Relaxed surfaces of Sc8NO7 (Fm-3m)

Miller indices refer to the conventional cell with roughly a = 8.9 Å. A slab's termination, or an adsorbate's site, needn't be the most stable one. Unless it was free, the lattice is the bulk crystal's, which may come from another functional.

A (100) slab (3 N, 21 O and 24 Sc atoms), relaxed in r2SCAN with the first 16 atoms held:
48
Lattice="6.2972 0 0 0 6.2972 0 0 0 26.093" pbc="T T F"
Sc 3.149 3.149 11.903
Sc 0 0 12.025
Sc 3.149 0 11.964
O 1.574 1.574 11.964
O 4.723 1.574 11.964
Sc 0 3.149 11.964
O 1.574 4.723 11.964
O 4.723 4.723 11.964
N 0 0 14.19
O 3.149 0 14.19
Sc 1.531 1.531 14.19
Sc 4.766 1.531 14.19
O 0 3.149 14.19
O 3.149 3.149 14.19
Sc 1.531 4.766 14.19
Sc 4.766 4.766 14.19
O 1.552 1.552 7.493
O 4.745 1.552 7.493
O 1.552 4.745 7.493
O 4.745 4.745 7.493
Sc 0 0 7.566
Sc 3.149 0 7.582
Sc 0 3.149 7.582
Sc 3.149 3.149 7.593
O 0 0 9.721
O 3.149 0 9.743
Sc 1.618 1.618 9.732
Sc 4.68 1.618 9.732
O 0 3.149 9.743
N 3.149 3.149 9.737
Sc 1.618 4.68 9.732
Sc 4.68 4.68 9.732
Sc 0 0 16.361
Sc 3.149 0 16.415
O 1.57 1.57 16.429
O 4.727 1.57 16.429
Sc 0 3.149 16.415
O 1.57 4.727 16.429
O 4.727 4.727 16.429
Sc 3.149 3.149 16.452
O 0 0 18.606
O 3.149 0 18.647
Sc 1.619 1.619 18.592
Sc 4.678 1.619 18.592
O 0 3.149 18.647
Sc 1.619 4.678 18.592
Sc 4.678 4.678 18.592
N 3.149 3.149 18.693

A (311) slab (4 N, 28 O and 32 Sc atoms), relaxed in r2SCAN with the first 24 atoms held:
64
Lattice="6.2972 0 0 -3.1486 10.4427 0 0 0 26.3117" pbc="T T F"
N 0 0 11.478
O 3.149 0 11.478
O -1.574 5.221 11.478
O 1.574 5.221 11.478
Sc 1.531 1.385 12.131
Sc 4.766 1.385 12.131
Sc 3.149 6.645 12.149
Sc 0 6.619 12.204
O 0 2.848 12.82
O 3.149 2.848 12.82
O -1.574 8.069 12.82
O 1.574 8.069 12.82
Sc 3.149 9.519 13.436
Sc 1.531 4.311 13.51
Sc 4.766 4.311 13.51
Sc 0 9.493 13.492
O 1.574 0.475 14.163
O 4.723 0.475 14.163
N 0 5.696 14.163
O 3.149 5.696 14.163
Sc 0 1.899 14.834
Sc -1.531 7.081 14.816
Sc 1.531 7.081 14.816
Sc 3.149 1.873 14.889
O 0 2.239 7.736
Sc 1.592 3.399 8.193
Sc 4.705 3.399 8.193
N 3.149 4.833 8.801
O 0 4.86 8.841
O -1.559 10.127 9.026
O 1.559 10.127 9.026
Sc 0 0.867 9.249
Sc 3.149 0.886 9.31
Sc -1.617 6.138 9.551
Sc 1.617 6.138 9.551
O 1.568 2.375 10.137
O 4.73 2.375 10.137
O 0 7.555 10.214
O 3.149 7.579 10.163
Sc -1.608 9.033 10.727
Sc 1.608 9.033 10.727
Sc 0 3.81 10.83
Sc 3.149 3.816 10.791
O 1.609 3.329 15.495
O 4.688 3.329 15.495
O 3.149 8.532 15.475
O 0 8.552 15.477
Sc 0 4.807 16.166
Sc -1.547 10.002 16.205
Sc 1.547 10.002 16.205
Sc 3.149 4.765 16.302
O 0 0.928 16.8
N 3.149 0.949 16.838
O -1.599 6.194 16.839
O 1.599 6.194 16.839
Sc 0 7.596 17.395
Sc 3.149 7.623 17.401
Sc 1.62 2.36 17.635
Sc 4.677 2.36 17.635
O 3.149 3.644 17.945
O -1.586 8.886 18.164
O 1.586 8.886 18.164
Sc 0 10.31 18.749
Sc 3.149 10.37 18.759

A (211) slab (6 N, 42 O and 48 Sc atoms), relaxed in r2SCAN with the first 40 atoms held:
96
Lattice="6.2972 0 0 0 15.4248 0 0 0 27.5999" pbc="T T F"
Sc 3.149 9.033 11.92
Sc 0 1.285 11.97
Sc 3.149 1.25 12.02
N 0 5.142 11.97
O 3.149 5.142 11.97
Sc 0 8.998 11.97
O 0 12.854 11.97
O 3.149 12.854 11.97
O 1.574 2.571 12.879
O 4.723 2.571 12.879
Sc 1.531 6.392 12.854
Sc 4.766 6.392 12.854
O 1.574 10.283 12.879
O 4.723 10.283 12.879
Sc 1.617 14.175 12.903
Sc 4.68 14.175 12.903
Sc 0 3.891 13.738
O 0 0 13.787
N 3.149 0 13.787
Sc 3.149 3.856 13.787
O 0 7.712 13.787
O 3.149 7.712 13.787
Sc 0 11.533 13.837
Sc 3.149 11.569 13.787
Sc 1.617 1.25 14.671
Sc 4.68 1.25 14.671
O 1.574 5.142 14.696
O 4.723 5.142 14.696
Sc 1.531 9.033 14.721
Sc 4.766 9.033 14.721
O 1.574 12.854 14.696
O 4.723 12.854 14.696
O 0 2.571 15.605
O 3.149 2.571 15.605
Sc 0 6.427 15.605
N 0 10.283 15.605
O 3.149 10.283 15.605
Sc 0 14.139 15.605
Sc 3.149 14.175 15.555
Sc 3.149 6.392 15.655
Sc 1.531 14.252 7.516
Sc 4.766 14.252 7.516
Sc 3.149 11.6 8.296
Sc 0 11.654 8.251
N 0 0.107 8.364
O 3.149 0.127 8.38
Sc 1.604 9.044 9.211
Sc 4.693 9.044 9.211
Sc 1.542 1.262 9.288
Sc 4.755 1.262 9.288
O 1.567 12.902 9.311
O 4.731 12.902 9.311
Sc 0 6.432 10.146
Sc 3.149 6.466 10.095
Sc 0 14.167 10.104
Sc 3.149 14.158 10.127
O 0 2.543 10.177
O 3.149 2.532 10.212
O 0 10.334 10.218
N 3.149 10.315 10.17
O 1.571 0.025 11.047
O 4.726 0.025 11.047
Sc 1.543 3.88 10.984
Sc 4.754 3.88 10.984
Sc 1.604 11.551 10.997
Sc 4.694 11.551 10.997
O 1.587 7.741 11.136
O 4.711 7.741 11.136
O 1.547 0.02 16.474
O 4.75 0.02 16.474
Sc 1.616 3.831 16.492
Sc 4.681 3.831 16.492
O 1.602 7.711 16.511
O 4.695 7.711 16.511
Sc 1.556 11.629 16.713
Sc 4.741 11.629 16.713
O 0 12.813 17.113
O 3.149 12.769 17.062
Sc 0 1.288 17.29
Sc 3.149 1.285 17.291
O 0 5.062 17.439
N 3.149 5.112 17.447
Sc 0 9.043 17.585
Sc 3.149 9.021 17.663
O 1.584 10.156 18.065
O 4.713 10.156 18.065
O 1.551 2.423 18.311
O 4.747 2.423 18.311
Sc 1.607 6.361 18.575
Sc 4.69 6.361 18.575
O 0 7.502 18.88
O 3.149 7.551 19.001
Sc 3.149 3.779 19.117
Sc 0 3.767 19.154
O 1.558 4.784 19.857
O 4.739 4.784 19.857

A (111) slab (2 N, 14 O and 16 Sc atoms), relaxed in r2SCAN with the first 16 atoms held:
32
Lattice="6.2972 0 0 -3.1486 5.4535 0 0 0 23.8978" pbc="T T F"
Sc 1.531 0.884 9.986
Sc 4.766 0.884 9.986
Sc 0 3.636 10.021
Sc 3.149 3.686 9.986
O 0 1.818 11.306
O 3.149 1.818 11.306
O -1.574 4.545 11.306
O 1.574 4.545 11.306
Sc 0 0 12.592
Sc -1.531 2.752 12.627
Sc 1.531 2.752 12.627
Sc 0 5.404 12.627
O 1.574 0.909 13.877
O 4.723 0.909 13.877
N 0 3.636 13.877
O 3.149 3.636 13.877
Sc 0 1.778 7.433
Sc 3.149 1.818 7.434
Sc -1.609 4.565 7.433
Sc 1.609 4.565 7.433
N 0 0 8.769
O 3.149 0.012 8.838
O 1.584 2.721 8.838
O 4.713 2.721 8.838
Sc 0 1.844 15.351
Sc 3.149 1.818 15.398
Sc -1.551 4.531 15.351
Sc 1.551 4.531 15.351
O 0 0 16.077
O 3.149 0.011 16.156
O 1.584 2.721 16.156
O 4.713 2.721 16.156
